Relaxed surfaces of Sc2MoO6 (P321)

Miller indices refer to the conventional cell with roughly a = 8.7 Å, c = 4.8 Å. A slab's termination, or an adsorbate's site, needn't be the most stable one. Unless it was free, the lattice is the bulk crystal's, which may come from another functional.

A (10-10) slab (6 Mo, 36 O and 12 Sc atoms), relaxed in r2SCAN with the first 18 atoms held:
54
Lattice="-9.5406 0 0 -4.7703 -8.7161 0 0 0 21.8087" pbc="T T F"
O -12.998 -7.433 8.8
O -8.228 -7.433 8.8
O -8.232 -4.404 8.796
O -3.462 -4.404 8.796
O -8.228 -1.447 9.082
O -3.457 -1.447 9.082
Sc -9.541 -5.954 9.48
Sc -4.77 -5.954 9.48
Mo -7.154 0 9.729
Mo -2.384 0 9.729
Sc -7.155 -3.062 10
Sc -2.385 -3.062 10
O -10.849 -7.322 10.481
O -6.079 -7.322 10.481
O -6.079 -1.348 10.56
O -1.308 -1.348 10.56
O -10.603 -4.502 10.666
O -5.833 -4.502 10.666
O -12.266 -5.561 6.017
O -7.501 -5.56 6.011
O -8.446 -0.012 6.367
O -3.68 -0.011 6.367
O -8.363 -3.042 6.465
O -3.591 -3.041 6.46
Sc -11.966 -7.392 6.998
Sc -7.199 -7.389 6.996
Mo -7.302 -4.244 7.213
Mo -2.534 -4.24 7.214
Sc -9.335 -1.362 7.377
Sc -4.567 -1.361 7.375
O -6.021 -3.062 7.746
O -10.794 -3.062 7.75
O -10.766 -5.796 8.01
O -6.009 -5.789 8.006
O -6.095 -0.064 8.124
O -1.326 -0.061 8.123
O -12.925 -8.596 11.338
O -8.145 -8.58 11.343
O -8.436 -2.997 11.412
O -3.595 -2.989 11.49
O -3.613 -5.659 11.709
O -8.378 -5.646 11.959
Mo -4.887 -4.426 12.231
Sc -9.553 -1.258 12.157
Sc -4.796 -1.232 12.163
Mo -9.689 -4.427 12.281
Sc -11.651 -7.211 12.366
Sc -6.83 -7.223 12.393
O -10.59 -8.61 13.085
O -5.807 -8.646 13.097
O -5.802 -5.598 13.209
O -10.758 -5.531 13.184
O -5.304 -2.982 13.221
O -9.973 -2.991 13.31

A (10-10) slab (6 Mo, 36 O and 12 Sc atoms), relaxed in r2SCAN with the first 18 atoms held:
54
Lattice="-9.5406 0 0 -4.7703 -8.7161 0 0 0 21.8087" pbc="T T F"
O -12.266 -5.561 6.011
O -7.501 -5.56 6.005
O -8.446 -0.012 6.361
O -3.68 -0.011 6.361
O -8.363 -3.042 6.459
O -3.591 -3.041 6.454
Sc -11.966 -7.392 6.992
Sc -7.199 -7.389 6.99
Mo -7.302 -4.244 7.207
Mo -2.534 -4.24 7.208
Sc -9.335 -1.362 7.371
Sc -4.567 -1.361 7.369
O -10.794 -3.062 7.744
O -6.021 -3.062 7.74
O -10.766 -5.796 8.004
O -6.009 -5.789 8
O -6.095 -0.064 8.118
O -1.326 -0.061 8.117
O -12.944 -7.412 8.816
O -8.223 -4.457 8.785
O -3.446 -4.437 8.778
O -8.18 -7.433 8.865
O -3.41 -1.478 9.119
O -8.203 -1.426 9.058
Sc -9.6 -5.978 9.426
Sc -4.789 -6.005 9.479
Mo -11.892 -8.699 9.729
Mo -2.354 -0.027 9.758
Sc -7.225 -3.014 10.002
Sc -2.356 -3.15 10.109
O -10.775 -7.357 10.503
O -5.976 -7.385 10.532
O -6.027 -1.4 10.478
O -5.881 -4.495 10.648
O -1.27 -1.447 10.552
O -10.378 -4.486 10.73
O -12.902 -8.608 11.321
O -8.074 -8.56 11.389
O -3.56 -5.565 11.361
O -8.415 -2.963 11.475
O -3.488 -2.962 11.68
Mo -4.848 -4.387 12.139
Sc -4.836 -1.168 12.137
Sc -9.531 -1.273 12.168
Sc -11.694 -7.142 12.331
Mo -9.586 -4.414 12.446
Sc -6.695 -7.205 12.453
O -8.208 -5.549 12.509
O -5.511 -2.953 13.008
O -10.631 -8.548 13.05
O -5.744 -8.654 13.156
O -5.409 -5.666 13.227
O -10.843 -5.471 13.155
O -9.857 -2.979 13.453

A (10-10) slab (6 Mo, 36 O and 12 Sc atoms), relaxed in r2SCAN with the first 18 atoms held:
54
Lattice="-9.5406 0 0 -4.7703 -8.7161 0 0 0 21.8087" pbc="T T F"
O -9.973 -2.991 6.005
O -5.802 -5.598 6.106
O -10.758 -5.531 6.131
O -5.304 -2.982 6.094
O -10.59 -8.61 6.229
O -5.807 -8.646 6.217
Sc -11.651 -7.211 6.949
Sc -6.83 -7.223 6.921
Mo -9.689 -4.427 7.034
Mo -4.887 -4.426 7.083
Sc -9.553 -1.258 7.158
Sc -4.796 -1.232 7.152
O -8.378 -5.646 7.356
O -3.613 -5.659 7.606
O -3.595 -2.989 7.825
O -8.436 -2.997 7.903
O -12.925 -8.596 7.977
O -8.145 -8.58 7.972
O -10.566 -4.466 8.666
O -5.833 -4.456 8.652
O -10.817 -7.34 8.821
O -6.039 -7.343 8.805
O -6.059 -1.382 8.816
O -1.289 -1.389 8.802
Sc -7.205 -3.027 9.334
Sc -2.412 -3.04 9.315
Mo -11.928 -8.698 9.589
Mo -7.157 -8.697 9.578
Sc -9.685 -5.977 9.934
Sc -4.872 -5.981 9.875
O -3.448 -1.432 10.244
O -8.219 -1.42 10.269
O -12.999 -7.395 10.476
O -8.224 -7.395 10.467
O -8.279 -4.462 10.542
O -3.511 -4.44 10.54
O -6.124 -0.014 11.212
O -1.345 -0.03 11.192
O -10.844 -5.806 11.415
O -6.053 -5.803 11.365
O -10.871 -3.07 11.606
O -6.091 -3.064 11.568
Sc -9.396 -1.374 11.937
Sc -4.619 -1.351 11.915
Mo -7.372 -4.244 12.117
Mo -2.64 -4.227 12.132
Sc -12.053 -7.378 12.341
Sc -7.242 -7.379 12.324
O -8.428 -3.037 12.862
O -3.686 -3.015 12.874
O -8.531 -0.01 12.942
O -3.726 -0.008 12.922
O -12.42 -5.554 13.317
O -7.581 -5.562 13.317

A (10-10) slab with H added as an adsorbate (1 H, 6 Mo, 36 O and 12 Sc atoms, net moment 1 μB), relaxed in r2SCAN with the first 18 atoms held:
55
Lattice="-9.5406 0 0 -4.7703 -8.7161 0 0 0 21.8087" pbc="T T F"
O -9.973 -2.991 6.005
O -5.802 -5.598 6.106
O -10.758 -5.531 6.131
O -5.304 -2.982 6.094
O -10.59 -8.61 6.229
O -5.807 -8.646 6.217
Sc -11.651 -7.211 6.949
Sc -6.83 -7.223 6.921
Mo -9.689 -4.427 7.034
Mo -4.887 -4.426 7.083
Sc -9.553 -1.258 7.158
Sc -4.796 -1.232 7.152
O -8.378 -5.646 7.356
O -3.613 -5.659 7.606
O -3.595 -2.989 7.825
O -8.436 -2.997 7.903
O -12.925 -8.596 7.977
O -8.145 -8.58 7.972
O -10.554 -4.483 8.674
O -5.826 -4.436 8.655
O -10.825 -7.347 8.832
O -6.038 -7.277 8.789
O -6.056 -1.375 8.832
O -1.239 -1.445 8.796
Sc -2.413 -3.054 9.294
Sc -7.205 -3.021 9.327
Mo -2.37 -0.031 9.537
Mo -11.949 -8.694 9.579
Sc -4.875 -5.984 9.832
Sc -9.687 -6.009 9.967
O -3.465 -1.519 10.269
O -8.218 -1.414 10.283
O -13.016 -7.393 10.469
O -8.274 -7.376 10.567
O -8.307 -4.432 10.581
O -3.481 -4.44 10.565
O -10.904 -8.714 11.246
O -1.353 -0.04 11.207
O -10.87 -5.793 11.437
O -6.014 -5.773 11.403
O -6.083 -3.05 11.457
O -10.841 -3.063 11.809
Sc -4.715 -1.444 11.753
Sc -9.397 -1.336 11.952
Mo -7.371 -4.216 12.115
Sc -7.173 -7.293 12.186
Mo -2.658 -4.2 12.177
Sc -12.075 -7.343 12.326
O -8.315 -2.965 12.91
O -3.765 -2.99 12.875
O -13.338 -8.677 12.967
O -3.725 -0.082 13.05
O -7.63 -5.554 13.283
O -12.427 -5.523 13.364
H -3.55 -0.457 13.918

A (10-10) slab with H added as an adsorbate (1 H, 6 Mo, 36 O and 12 Sc atoms, net moment 1 μB), relaxed in r2SCAN with the first 18 atoms held:
55
Lattice="-9.5406 0 0 -4.7703 -8.7161 0 0 0 21.8087" pbc="T T F"
O -9.973 -2.991 6.005
O -5.802 -5.598 6.106
O -10.758 -5.531 6.131
O -5.304 -2.982 6.094
O -10.59 -8.61 6.229
O -5.807 -8.646 6.217
Sc -11.651 -7.211 6.949
Sc -6.83 -7.223 6.921
Mo -9.689 -4.427 7.034
Mo -4.887 -4.426 7.083
Sc -9.553 -1.258 7.158
Sc -4.796 -1.232 7.152
O -8.378 -5.646 7.356
O -3.613 -5.659 7.606
O -3.595 -2.989 7.825
O -8.436 -2.997 7.903
O -12.925 -8.596 7.977
O -8.145 -8.58 7.972
O -5.824 -4.469 8.658
O -10.563 -4.446 8.667
O -10.813 -7.277 8.804
O -6.048 -7.349 8.816
O -6.001 -1.438 8.809
O -1.287 -1.381 8.818
Sc -7.201 -3.031 9.314
Sc -2.412 -3.035 9.307
Mo -7.143 -0.029 9.549
Mo -7.177 -8.693 9.568
Sc -9.692 -5.981 9.889
Sc -4.875 -6.009 9.901
O -8.24 -1.503 10.298
O -3.445 -1.423 10.257
O -8.241 -7.393 10.458
O -13.05 -7.372 10.572
O -8.26 -4.456 10.557
O -3.537 -4.414 10.569
O -6.136 -0.025 11.233
O -1.352 -0.011 11.226
O -6.085 -5.788 11.38
O -10.803 -5.777 11.452
O -10.863 -3.056 11.485
O -6.066 -3.059 11.747
Sc -9.488 -1.465 11.777
Sc -4.622 -1.312 11.927
Mo -7.396 -4.217 12.149
Mo -2.636 -4.203 12.122
Sc -11.985 -7.293 12.208
Sc -7.266 -7.343 12.307
O -8.531 -8.676 12.945
O -8.503 -3.01 12.864
O -3.579 -2.949 12.909
O -8.542 -0.062 13.078
O -12.464 -5.542 13.283
O -7.597 -5.531 13.352
H -8.39 -0.389 13.971

A (10-10) slab with H added as an adsorbate (1 H, 6 Mo, 36 O and 12 Sc atoms, net moment 1 μB), relaxed in r2SCAN with the first 18 atoms held:
55
Lattice="-9.5406 0 0 -4.7703 -8.7161 0 0 0 21.8087" pbc="T T F"
O -12.266 -5.561 6.011
O -7.501 -5.56 6.005
O -8.446 -0.012 6.361
O -3.68 -0.011 6.361
O -8.363 -3.042 6.459
O -3.591 -3.041 6.454
Sc -11.966 -7.392 6.992
Sc -7.199 -7.389 6.99
Mo -7.302 -4.244 7.207
Mo -2.534 -4.24 7.208
Sc -9.335 -1.362 7.371
Sc -4.567 -1.361 7.369
O -10.794 -3.062 7.744
O -6.021 -3.062 7.74
O -10.766 -5.796 8.004
O -6.009 -5.789 8
O -6.095 -0.064 8.118
O -1.326 -0.061 8.117
O -12.967 -7.392 8.841
O -8.167 -7.401 8.805
O -3.442 -4.466 8.792
O -8.192 -4.43 8.798
O -3.445 -1.457 9.059
O -8.173 -1.449 9.129
Sc -9.542 -6.048 9.407
Sc -4.849 -5.995 9.433
Mo -2.328 -0.013 9.729
Mo -11.877 -8.672 9.751
Sc -7.049 -3.029 10
Sc -2.463 -3.007 10.013
O -1.219 -1.449 10.495
O -5.946 -7.363 10.557
O -10.753 -7.312 10.553
O -10.548 -4.457 10.646
O -6.004 -1.421 10.576
O -5.627 -4.443 10.718
O -8.076 -8.629 11.351
O -12.814 -8.51 11.449
O -8.321 -5.723 11.485
O -3.599 -2.956 11.542
O -8.276 -3.007 11.614
Mo -9.452 -4.468 12.058
Sc -9.521 -1.124 12.075
Sc -4.75 -1.237 12.165
Sc -6.814 -7.262 12.376
Mo -4.863 -4.399 12.436
Sc -11.484 -7.177 12.462
O -3.482 -5.53 12.526
O -5.793 -8.657 13.145
O -6.107 -5.482 13.146
O -10.412 -8.544 13.168
O -10.305 -5.458 13.25
O -10.006 -2.877 13.232
O -5.159 -2.96 13.435
H -10.708 -3.027 13.875

A (10-10) slab with H added as an adsorbate (1 H, 6 Mo, 36 O and 12 Sc atoms, net moment 1 μB), relaxed in r2SCAN with the first 18 atoms held:
55
Lattice="-9.5406 0 0 -4.7703 -8.7161 0 0 0 21.8087" pbc="T T F"
O -9.973 -2.991 6.005
O -5.802 -5.598 6.106
O -10.758 -5.531 6.131
O -5.304 -2.982 6.094
O -10.59 -8.61 6.229
O -5.807 -8.646 6.217
Sc -11.651 -7.211 6.949
Sc -6.83 -7.223 6.921
Mo -9.689 -4.427 7.034
Mo -4.887 -4.426 7.083
Sc -9.553 -1.258 7.158
Sc -4.796 -1.232 7.152
O -8.378 -5.646 7.356
O -3.613 -5.659 7.606
O -3.595 -2.989 7.825
O -8.436 -2.997 7.903
O -12.925 -8.596 7.977
O -8.145 -8.58 7.972
O -10.551 -4.474 8.669
O -5.811 -4.459 8.661
O -10.8 -7.341 8.837
O -6.043 -7.273 8.783
O -6.058 -1.426 8.794
O -1.234 -1.396 8.804
Sc -7.232 -3.063 9.308
Sc -2.382 -2.985 9.319
Mo -7.095 -0.021 9.578
Mo -2.419 -0.013 9.563
Sc -4.759 -6.091 9.68
Sc -9.659 -5.963 9.979
O -8.177 -1.467 10.287
O -3.507 -1.476 10.288
O -12.971 -7.432 10.472
O -8.261 -7.287 10.517
O -3.516 -4.464 10.475
O -8.195 -4.439 10.63
O -6.094 -0.055 11.19
O -1.42 -0.014 11.23
O -10.855 -3.125 11.369
O -5.809 -5.876 11.457
O -10.762 -5.792 11.564
Sc -9.492 -1.337 11.835
Mo -2.609 -4.293 12.02
O -6.121 -3.039 12.004
Sc -4.57 -1.39 11.994
H -5.169 -5.69 12.162
Sc -12.074 -7.456 12.342
Sc -7.366 -7.395 12.3
Mo -7.532 -4.091 12.295
O -3.481 -3.011 12.873
O -8.535 -0.087 12.915
O -8.562 -8.705 13.013
O -8.699 -3.005 12.991
O -3.173 -5.653 13.105
O -7.547 -5.519 13.345

A (10-10) slab with H added as an adsorbate (1 H, 6 Mo, 36 O and 12 Sc atoms, net moment 1 μB), relaxed in r2SCAN with the first 18 atoms held:
55
Lattice="-9.5406 0 0 -4.7703 -8.7161 0 0 0 21.8087" pbc="T T F"
O -12.266 -5.561 6.011
O -7.501 -5.56 6.005
O -8.446 -0.012 6.361
O -3.68 -0.011 6.361
O -8.363 -3.042 6.459
O -3.591 -3.041 6.454
Sc -11.966 -7.392 6.992
Sc -7.199 -7.389 6.99
Mo -7.302 -4.244 7.207
Mo -2.534 -4.24 7.208
Sc -9.335 -1.362 7.371
Sc -4.567 -1.361 7.369
O -10.794 -3.062 7.744
O -6.021 -3.062 7.74
O -10.766 -5.796 8.004
O -6.009 -5.789 8
O -6.095 -0.064 8.118
O -1.326 -0.061 8.117
O -12.958 -7.366 8.788
O -8.22 -4.472 8.785
O -3.435 -4.414 8.79
O -8.167 -7.429 8.872
O -8.251 -1.479 9.049
O -3.395 -1.46 9.132
Sc -9.617 -5.992 9.438
Sc -4.753 -6.015 9.444
Mo -7.121 -0.032 9.708
Mo -2.322 -0.001 9.739
Sc -7.235 -3.01 9.985
Sc -2.291 -3.121 10.055
O -5.959 -7.376 10.537
O -5.966 -1.481 10.474
O -10.7 -7.327 10.574
O -1.245 -1.427 10.554
O -5.878 -4.496 10.69
O -10.364 -4.471 10.755
O -12.85 -8.599 11.352
O -8.049 -8.547 11.409
O -3.541 -5.575 11.41
O -8.394 -2.965 11.507
O -3.488 -2.951 11.606
Sc -4.722 -1.24 11.965
Sc -9.497 -1.249 12.147
Sc -11.737 -6.993 12.176
Mo -4.849 -4.373 12.159
Sc -6.685 -7.208 12.451
Mo -9.556 -4.395 12.468
O -8.178 -5.526 12.571
O -5.425 -2.918 13.049
O -10.598 -8.585 13.141
O -5.711 -8.64 13.165
O -10.815 -5.476 13.179
O -5.409 -5.643 13.25
O -9.842 -2.963 13.474
H -5.955 -0.091 14.068
